Relaxed structures from a DFT study of the reaction Sb2(g) → Sb2* (adsorption of a growth species) on clean Si(001)-2×1, with its top layer of As

They can include metastable forms and reference structures, such as a clean host or a free molecule. Learned potentials proposed many of the starting structures, and made any amorphous part.

A slab (As16H32Sb2Si96), relaxed in r2SCAN+rVV10 with the first 64 atoms held:
146
Lattice="15.3748 0 0 0 15.3748 0 0 0 25" pbc="T T F"
H 1.922 0.789 6
H 5.766 0.789 6
H 9.609 0.789 6
H 13.453 0.789 6
H 1.922 3.055 6
H 5.766 3.055 6
H 9.609 3.055 6
H 13.453 3.055 6
H 1.922 4.633 6
H 5.766 4.633 6
H 9.609 4.633 6
H 13.453 4.633 6
H 1.922 6.899 6
H 5.766 6.899 6
H 9.609 6.899 6
H 13.453 6.899 6
H 1.922 8.476 6
H 5.766 8.476 6
H 9.609 8.476 6
H 13.453 8.476 6
H 1.922 10.742 6
H 5.766 10.742 6
H 9.609 10.742 6
H 13.453 10.742 6
H 1.922 12.32 6
H 5.766 12.32 6
H 9.609 12.32 6
H 13.453 12.32 6
H 1.922 14.586 6
H 5.766 14.586 6
H 9.609 14.586 6
H 13.453 14.586 6
Si 1.922 1.922 6.968
Si 5.766 1.922 6.968
Si 9.609 1.922 6.968
Si 13.453 1.922 6.968
Si 1.922 5.766 6.968
Si 5.766 5.766 6.968
Si 9.609 5.766 6.968
Si 13.453 5.766 6.968
Si 1.922 9.609 6.968
Si 5.766 9.609 6.968
Si 9.609 9.609 6.968
Si 13.453 9.609 6.968
Si 1.922 13.453 6.968
Si 5.766 13.453 6.968
Si 9.609 13.453 6.968
Si 13.453 13.453 6.968
Si 0 1.922 8.327
Si 3.844 1.922 8.327
Si 7.687 1.922 8.327
Si 11.531 1.922 8.327
Si 0 5.766 8.327
Si 3.844 5.766 8.327
Si 7.687 5.766 8.327
Si 11.531 5.766 8.327
Si 0 9.609 8.327
Si 3.844 9.609 8.327
Si 7.687 9.609 8.327
Si 11.531 9.609 8.327
Si 0 13.453 8.327
Si 3.844 13.453 8.327
Si 7.687 13.453 8.327
Si 11.531 13.453 8.327
Si 11.541 0.003 9.696
Si 15.364 0.003 9.696
Si 11.541 3.841 9.696
Si 15.365 3.841 9.696
Si 3.856 3.852 9.663
Si 7.676 3.852 9.663
Si 3.852 7.691 9.677
Si 7.679 7.691 9.677
Si 11.551 7.682 9.7
Si 15.355 7.682 9.7
Si 3.852 11.527 9.677
Si 7.679 11.527 9.677
Si 11.551 11.536 9.7
Si 15.355 11.536 9.7
Si 3.856 15.366 9.663
Si 7.675 15.366 9.663
Si 1.945 0.043 11.008
Si 9.586 0.043 11.008
Si 1.946 3.8 11.008
Si 9.586 3.8 11.008
Si 5.766 3.915 11.025
Si 1.928 7.633 11.012
Si 9.604 7.633 11.013
Si 1.927 11.586 11.013
Si 9.604 11.586 11.013
Si 5.765 15.304 11.025
Si 13.453 3.872 11.098
Si 13.453 7.713 11.128
Si 5.766 7.759 11.051
Si 5.766 11.46 11.051
Si 13.453 11.506 11.127
Si 13.453 15.346 11.098
Si 5.766 1.922 12.234
Si 1.926 9.609 12.245
Si 9.606 9.609 12.245
Si 2.007 1.921 12.421
Si 9.524 1.921 12.421
Si 13.453 1.922 12.419
Si 1.948 5.681 12.365
Si 9.584 5.681 12.365
Si 5.766 5.873 12.394
Si 5.765 13.346 12.394
Si 1.947 13.537 12.365
Si 9.584 13.537 12.365
Si 13.453 5.805 12.512
Si 5.766 9.609 12.541
Si 13.453 13.413 12.512
Si 13.453 9.609 12.579
Si 0.052 1.922 13.707
Si 4.01 1.921 13.728
Si 7.521 1.921 13.728
Si 11.479 1.922 13.707
Si 3.848 5.763 13.743
Si 7.683 5.763 13.743
Si 3.688 9.609 13.744
Si 7.843 9.609 13.745
Si 3.848 13.455 13.743
Si 7.683 13.456 13.743
Si 0.088 5.753 13.785
Si 11.443 5.753 13.786
Si 0.178 9.609 13.764
Si 11.353 9.609 13.764
Si 0.087 13.465 13.786
Si 11.444 13.465 13.786
As 4.469 3.852 15.148
As 7.062 3.852 15.147
As 4.469 15.366 15.147
As 7.062 15.366 15.147
As 0.32 0.066 15.185
As 11.211 0.066 15.185
As 0.321 3.777 15.185
As 11.21 3.777 15.185
As 0.674 7.676 15.186
As 3.243 7.673 15.166
As 8.288 7.673 15.166
As 10.857 7.676 15.187
As 0.674 11.542 15.187
As 3.243 11.546 15.166
As 8.288 11.546 15.167
As 10.857 11.542 15.187
Sb 13.453 0.446 16.601
Sb 13.453 3.396 16.602
